Relaxed structures from a DFT study of Ta(CH3OH)N adsorbed on N-terminated ε-TaN(10-11)

They can include metastable forms and reference structures, such as a clean host or a free molecule. Learned potentials proposed many of the starting structures, and made any amorphous part.

A slab (CH4N49OTa49), relaxed in rev-vdW-DF2 with the first 56 atoms held:
104
Lattice="10.7408 0 0 0 10.4199 0 0 0 27.5" pbc="T T F"
N 3.712 1.023 6
N 9.083 3.628 6
N 3.712 6.233 6
N 9.083 8.838 6
Ta 5.541 0 6.553
Ta 0.17 2.605 6.553
Ta 5.541 5.21 6.553
Ta 0.17 7.815 6.553
Ta 2.224 0 6.961
N 7.594 0.559 6.961
Ta 7.594 2.605 6.961
N 2.224 3.164 6.961
Ta 2.224 5.21 6.961
N 7.594 5.769 6.961
Ta 7.594 7.815 6.961
N 2.224 8.374 6.961
Ta 9.648 0 7.369
Ta 4.277 2.605 7.369
Ta 9.648 5.21 7.369
Ta 4.277 7.815 7.369
N 0.735 1.023 7.922
N 6.106 3.628 7.922
N 0.735 6.233 7.922
N 6.106 8.838 7.922
N 5.292 1.023 8.447
N 10.662 3.628 8.447
N 5.292 6.233 8.447
N 10.662 8.838 8.447
Ta 7.12 0 9
Ta 1.75 2.605 9
Ta 7.12 5.21 9
Ta 1.75 7.815 9
Ta 3.803 0 9.408
N 9.174 0.559 9.408
Ta 9.174 2.605 9.408
N 3.803 3.164 9.408
Ta 3.803 5.21 9.408
N 9.174 5.769 9.408
Ta 9.174 7.815 9.408
N 3.803 8.374 9.408
Ta 0.486 0 9.816
Ta 5.857 2.605 9.816
Ta 0.486 5.21 9.816
Ta 5.857 7.815 9.816
N 2.315 1.023 10.369
N 7.685 3.628 10.369
N 2.315 6.233 10.369
N 7.685 8.838 10.369
N 6.872 1.023 10.894
N 1.501 3.628 10.894
N 6.872 6.233 10.894
N 1.501 8.838 10.894
Ta 8.7 0 11.447
Ta 3.33 2.605 11.447
Ta 8.7 5.21 11.447
Ta 3.33 7.815 11.447
N 0.006 0.55 11.846
N 5.39 3.169 11.826
Ta 0.014 2.595 11.852
Ta 5.383 5.211 11.857
N 0.013 5.756 11.86
Ta 0.023 7.793 11.851
N 5.385 8.368 11.864
Ta 5.402 10.408 11.876
Ta 7.446 2.584 12.261
Ta 2.063 5.216 12.267
Ta 7.437 7.812 12.273
Ta 2.061 10.409 12.27
N 3.881 1.015 12.783
N 9.269 3.633 12.788
N 3.898 6.24 12.806
N 9.278 8.829 12.789
N 3.023 3.614 13.324
N 8.412 6.206 13.339
N 8.432 0.975 13.38
N 3.059 8.832 13.36
Ta 4.883 2.645 13.835
Ta 10.346 5.191 13.94
Ta 10.368 10.396 13.916
Ta 4.974 7.84 13.952
N 6.942 3.181 14.222
N 1.638 0.556 14.345
Ta 1.495 2.574 14.266
Ta 6.866 5.226 14.304
N 1.633 5.788 14.323
Ta 1.509 7.803 14.272
N 7.01 8.398 14.339
Ta 6.883 10.396 14.316
Ta 3.737 0.085 14.6
Ta 3.729 5.235 14.6
Ta 9.102 7.83 14.593
Ta 9.091 2.578 14.732
N 0.034 3.556 15.168
N 5.368 6.215 15.213
N 0.013 8.778 15.161
N 5.412 1.106 15.322
Ta 6.449 2.708 16.137
N 8.137 1.931 16.357
H 5.73 5.019 16.991
O 5.991 4.269 17.604
H 7.839 5.198 17.968
C 7.01 4.75 18.535
H 7.364 3.88 19.097
H 6.548 5.482 19.208

A slab (CH4N49OTa49), relaxed in rev-vdW-DF2 with the first 56 atoms held:
104
Lattice="10.7408 0 0 0 10.4199 0 0 0 27.5" pbc="T T F"
N 3.712 1.023 6
N 9.083 3.628 6
N 3.712 6.233 6
N 9.083 8.838 6
Ta 5.541 0 6.553
Ta 0.17 2.605 6.553
Ta 5.541 5.21 6.553
Ta 0.17 7.815 6.553
Ta 2.224 0 6.961
N 7.594 0.559 6.961
Ta 7.594 2.605 6.961
N 2.224 3.164 6.961
Ta 2.224 5.21 6.961
N 7.594 5.769 6.961
Ta 7.594 7.815 6.961
N 2.224 8.374 6.961
Ta 9.648 0 7.369
Ta 4.277 2.605 7.369
Ta 9.648 5.21 7.369
Ta 4.277 7.815 7.369
N 0.735 1.023 7.922
N 6.106 3.628 7.922
N 0.735 6.233 7.922
N 6.106 8.838 7.922
N 5.292 1.023 8.447
N 10.662 3.628 8.447
N 5.292 6.233 8.447
N 10.662 8.838 8.447
Ta 7.12 0 9
Ta 1.75 2.605 9
Ta 7.12 5.21 9
Ta 1.75 7.815 9
Ta 3.803 0 9.408
N 9.174 0.559 9.408
Ta 9.174 2.605 9.408
N 3.803 3.164 9.408
Ta 3.803 5.21 9.408
N 9.174 5.769 9.408
Ta 9.174 7.815 9.408
N 3.803 8.374 9.408
Ta 0.486 0 9.816
Ta 5.857 2.605 9.816
Ta 0.486 5.21 9.816
Ta 5.857 7.815 9.816
N 2.315 1.023 10.369
N 7.685 3.628 10.369
N 2.315 6.233 10.369
N 7.685 8.838 10.369
N 6.872 1.023 10.894
N 1.501 3.628 10.894
N 6.872 6.233 10.894
N 1.501 8.838 10.894
Ta 8.7 0 11.447
Ta 3.33 2.605 11.447
Ta 8.7 5.21 11.447
Ta 3.33 7.815 11.447
Ta 5.39 5.207 11.849
N 0.018 5.787 11.798
Ta 5.386 10.413 11.846
N 0.011 0.544 11.87
Ta 0.028 2.584 11.858
N 5.385 3.167 11.858
Ta 0.007 7.817 11.86
N 5.385 8.372 11.857
Ta 7.441 2.602 12.268
Ta 2.083 5.2 12.258
Ta 7.444 7.825 12.274
Ta 2.061 10.416 12.268
N 3.897 1.02 12.791
N 9.286 3.614 12.807
N 3.917 6.236 12.793
N 9.251 8.839 12.824
N 3.04 3.586 13.338
N 8.424 6.193 13.315
N 3.036 8.815 13.34
N 8.416 1 13.376
Ta 10.409 5.194 13.838
Ta 4.967 2.638 13.926
Ta 4.983 7.822 13.946
Ta 10.335 10.382 13.95
Ta 6.845 0.009 14.256
N 1.613 0.582 14.324
Ta 1.486 2.602 14.3
N 6.982 3.211 14.298
N 1.666 5.794 14.313
Ta 1.48 7.808 14.263
N 6.974 8.433 14.286
Ta 6.965 5.233 14.469
Ta 3.716 0.042 14.595
Ta 3.754 5.23 14.601
Ta 9.019 2.716 14.658
Ta 9.005 7.665 14.721
N 5.357 0.984 15.16
N 5.334 6.209 15.197
N 10.706 8.721 15.166
N 0.041 3.641 15.278
N 8.133 6.312 16.012
Ta 9.495 5.036 16.345
H 1.278 4.562 16.871
H 1.745 6.841 17.357
O 0.641 5.054 17.46
C 1.281 6.185 18.109
H 0.494 6.732 18.64
H 2.032 5.816 18.819

A slab (CH4N49OTa49), relaxed in rev-vdW-DF2 with the first 56 atoms held:
104
Lattice="10.7408 0 0 0 10.4199 0 0 0 27.5" pbc="T T F"
N 3.712 1.023 6
N 9.083 3.628 6
N 3.712 6.233 6
N 9.083 8.838 6
Ta 5.541 0 6.553
Ta 0.17 2.605 6.553
Ta 5.541 5.21 6.553
Ta 0.17 7.815 6.553
Ta 2.224 0 6.961
N 7.594 0.559 6.961
Ta 7.594 2.605 6.961
N 2.224 3.164 6.961
Ta 2.224 5.21 6.961
N 7.594 5.769 6.961
Ta 7.594 7.815 6.961
N 2.224 8.374 6.961
Ta 9.648 0 7.369
Ta 4.277 2.605 7.369
Ta 9.648 5.21 7.369
Ta 4.277 7.815 7.369
N 0.735 1.023 7.922
N 6.106 3.628 7.922
N 0.735 6.233 7.922
N 6.106 8.838 7.922
N 5.292 1.023 8.447
N 10.662 3.628 8.447
N 5.292 6.233 8.447
N 10.662 8.838 8.447
Ta 7.12 0 9
Ta 1.75 2.605 9
Ta 7.12 5.21 9
Ta 1.75 7.815 9
Ta 3.803 0 9.408
N 9.174 0.559 9.408
Ta 9.174 2.605 9.408
N 3.803 3.164 9.408
Ta 3.803 5.21 9.408
N 9.174 5.769 9.408
Ta 9.174 7.815 9.408
N 3.803 8.374 9.408
Ta 0.486 0 9.816
Ta 5.857 2.605 9.816
Ta 0.486 5.21 9.816
Ta 5.857 7.815 9.816
N 2.315 1.023 10.369
N 7.685 3.628 10.369
N 2.315 6.233 10.369
N 7.685 8.838 10.369
N 6.872 1.023 10.894
N 1.501 3.628 10.894
N 6.872 6.233 10.894
N 1.501 8.838 10.894
Ta 8.7 0 11.447
Ta 3.33 2.605 11.447
Ta 8.7 5.21 11.447
Ta 3.33 7.815 11.447
N 5.377 3.167 11.836
Ta 0.031 7.788 11.85
N 5.391 8.374 11.849
N 0.011 0.557 11.854
Ta 0.009 2.602 11.862
Ta 5.385 5.21 11.859
N 0.021 5.749 11.871
Ta 5.396 10.413 11.862
Ta 7.443 2.578 12.249
Ta 2.083 5.22 12.288
Ta 7.453 7.817 12.265
Ta 2.061 10.416 12.27
N 3.884 1.013 12.784
N 9.253 3.631 12.805
N 3.901 6.247 12.809
N 9.297 8.826 12.787
N 8.415 6.202 13.343
N 3.054 8.825 13.343
N 8.452 0.99 13.352
N 3.022 3.602 13.36
Ta 4.896 2.606 13.861
Ta 10.354 5.196 13.947
Ta 4.993 7.86 13.919
Ta 10.36 10.405 13.93
N 6.931 3.146 14.21
N 1.635 0.569 14.342
Ta 1.455 2.581 14.273
Ta 6.879 5.214 14.295
N 1.651 5.798 14.339
Ta 1.514 7.801 14.275
N 7.044 8.416 14.317
Ta 6.912 10.415 14.285
Ta 3.747 0.027 14.596
Ta 9.11 7.843 14.595
Ta 9.013 2.596 14.701
Ta 3.787 5.221 14.666
N 5.437 6.294 15.13
N 10.719 3.549 15.173
N 0.018 8.775 15.167
N 5.41 1.021 15.317
N 4.834 3.75 15.685
Ta 6.4 2.609 16.138
H 7.699 3.863 17.835
H 5.99 5.497 17.794
O 6.782 3.563 18.069
C 5.983 4.699 18.549
H 4.965 4.32 18.676
H 6.399 5.031 19.507

A slab (CH4N49OTa49), relaxed in rev-vdW-DF2 with the first 56 atoms held:
104
Lattice="10.7408 0 0 0 10.4199 0 0 0 27.5" pbc="T T F"
N 3.712 1.023 6
N 9.083 3.628 6
N 3.712 6.233 6
N 9.083 8.838 6
Ta 5.541 0 6.553
Ta 0.17 2.605 6.553
Ta 5.541 5.21 6.553
Ta 0.17 7.815 6.553
Ta 2.224 0 6.961
N 7.594 0.559 6.961
Ta 7.594 2.605 6.961
N 2.224 3.164 6.961
Ta 2.224 5.21 6.961
N 7.594 5.769 6.961
Ta 7.594 7.815 6.961
N 2.224 8.374 6.961
Ta 9.648 0 7.369
Ta 4.277 2.605 7.369
Ta 9.648 5.21 7.369
Ta 4.277 7.815 7.369
N 0.735 1.023 7.922
N 6.106 3.628 7.922
N 0.735 6.233 7.922
N 6.106 8.838 7.922
N 5.292 1.023 8.447
N 10.662 3.628 8.447
N 5.292 6.233 8.447
N 10.662 8.838 8.447
Ta 7.12 0 9
Ta 1.75 2.605 9
Ta 7.12 5.21 9
Ta 1.75 7.815 9
Ta 3.803 0 9.408
N 9.174 0.559 9.408
Ta 9.174 2.605 9.408
N 3.803 3.164 9.408
Ta 3.803 5.21 9.408
N 9.174 5.769 9.408
Ta 9.174 7.815 9.408
N 3.803 8.374 9.408
Ta 0.486 0 9.816
Ta 5.857 2.605 9.816
Ta 0.486 5.21 9.816
Ta 5.857 7.815 9.816
N 2.315 1.023 10.369
N 7.685 3.628 10.369
N 2.315 6.233 10.369
N 7.685 8.838 10.369
N 6.872 1.023 10.894
N 1.501 3.628 10.894
N 6.872 6.233 10.894
N 1.501 8.838 10.894
Ta 8.7 0 11.447
Ta 3.33 2.605 11.447
Ta 8.7 5.21 11.447
Ta 3.33 7.815 11.447
Ta 0.02 2.602 11.85
N 5.388 3.181 11.798
Ta 0.016 7.809 11.846
N 0.013 0.562 11.858
Ta 5.38 5.21 11.861
N 0.015 5.768 11.856
N 5.381 8.358 11.868
Ta 5.398 10.397 11.856
Ta 7.452 2.596 12.266
Ta 2.074 5.221 12.273
Ta 7.432 7.81 12.266
Ta 2.069 10.416 12.266
N 3.915 1.007 12.805
N 9.288 3.631 12.795
N 3.881 6.234 12.82
N 9.267 8.836 12.791
N 8.407 0.982 13.342
N 3.057 3.589 13.316
N 8.409 6.211 13.34
N 3.044 8.814 13.371
Ta 5.033 2.586 13.836
Ta 10.338 0.037 13.928
Ta 10.36 5.22 13.945
Ta 4.964 7.779 13.948
N 1.614 0.601 14.296
Ta 6.851 5.213 14.264
N 1.607 5.83 14.285
Ta 1.473 7.827 14.255
N 6.983 8.39 14.321
Ta 6.851 10.41 14.291
N 7.039 3.19 14.357
Ta 1.609 2.623 14.475
Ta 9.145 2.628 14.6
Ta 9.087 7.858 14.593
Ta 3.649 0.102 14.654
Ta 3.634 5.069 14.718
N 10.72 3.606 15.198
N 5.337 6.121 15.161
N 10.727 8.802 15.16
N 5.407 1.022 15.27
N 2.781 3.713 16.012
Ta 4.15 2.443 16.335
H 6.68 2.954 16.362
O 6.143 2.904 17.209
H 6.987 1.042 17.707
C 6.83 2.035 18.151
H 7.793 2.491 18.418
H 6.196 1.964 19.043

A slab (CH4N49OTa49), relaxed in rev-vdW-DF2 with the first 56 atoms held:
104
Lattice="10.7408 0 0 0 10.4199 0 0 0 27.5" pbc="T T F"
N 3.712 1.023 6
N 9.083 3.628 6
N 3.712 6.233 6
N 9.083 8.838 6
Ta 5.541 0 6.553
Ta 0.17 2.605 6.553
Ta 5.541 5.21 6.553
Ta 0.17 7.815 6.553
Ta 2.224 0 6.961
N 7.594 0.559 6.961
Ta 7.594 2.605 6.961
N 2.224 3.164 6.961
Ta 2.224 5.21 6.961
N 7.594 5.769 6.961
Ta 7.594 7.815 6.961
N 2.224 8.374 6.961
Ta 9.648 0 7.369
Ta 4.277 2.605 7.369
Ta 9.648 5.21 7.369
Ta 4.277 7.815 7.369
N 0.735 1.023 7.922
N 6.106 3.628 7.922
N 0.735 6.233 7.922
N 6.106 8.838 7.922
N 5.292 1.023 8.447
N 10.662 3.628 8.447
N 5.292 6.233 8.447
N 10.662 8.838 8.447
Ta 7.12 0 9
Ta 1.75 2.605 9
Ta 7.12 5.21 9
Ta 1.75 7.815 9
Ta 3.803 0 9.408
N 9.174 0.559 9.408
Ta 9.174 2.605 9.408
N 3.803 3.164 9.408
Ta 3.803 5.21 9.408
N 9.174 5.769 9.408
Ta 9.174 7.815 9.408
N 3.803 8.374 9.408
Ta 0.486 0 9.816
Ta 5.857 2.605 9.816
Ta 0.486 5.21 9.816
Ta 5.857 7.815 9.816
N 2.315 1.023 10.369
N 7.685 3.628 10.369
N 2.315 6.233 10.369
N 7.685 8.838 10.369
N 6.872 1.023 10.894
N 1.501 3.628 10.894
N 6.872 6.233 10.894
N 1.501 8.838 10.894
Ta 8.7 0 11.447
Ta 3.33 2.605 11.447
Ta 8.7 5.21 11.447
Ta 3.33 7.815 11.447
N 0.007 0.55 11.845
N 5.39 3.169 11.826
Ta 0.014 2.595 11.852
Ta 5.383 5.211 11.858
N 0.012 5.755 11.859
Ta 0.023 7.793 11.851
N 5.386 8.369 11.866
Ta 5.404 10.408 11.878
Ta 7.446 2.585 12.262
Ta 2.063 5.216 12.265
Ta 7.437 7.811 12.274
Ta 2.062 10.409 12.269
N 3.882 1.014 12.783
N 9.268 3.633 12.789
N 3.897 6.242 12.805
N 9.278 8.827 12.788
N 3.022 3.614 13.32
N 8.411 6.205 13.343
N 8.435 0.976 13.371
N 3.06 8.832 13.36
Ta 4.883 2.646 13.835
Ta 10.348 5.189 13.94
Ta 10.37 10.395 13.914
Ta 4.975 7.84 13.954
N 6.94 3.185 14.226
N 1.638 0.556 14.345
Ta 1.498 2.575 14.269
Ta 6.862 5.226 14.306
N 1.632 5.787 14.322
Ta 1.51 7.802 14.271
N 7.011 8.399 14.342
Ta 6.896 10.4 14.329
Ta 3.732 0.085 14.601
Ta 3.727 5.231 14.596
Ta 9.104 7.833 14.593
Ta 9.093 2.57 14.727
N 0.034 3.553 15.169
N 5.362 6.209 15.217
N 0.015 8.779 15.16
N 5.407 1.105 15.317
Ta 6.444 2.684 16.133
N 8.121 1.856 16.311
H 5.731 5.02 16.995
O 5.868 4.225 17.589
H 3.831 3.963 18.055
C 4.794 4.113 18.567
H 5.026 3.25 19.201
H 4.773 5.026 19.174
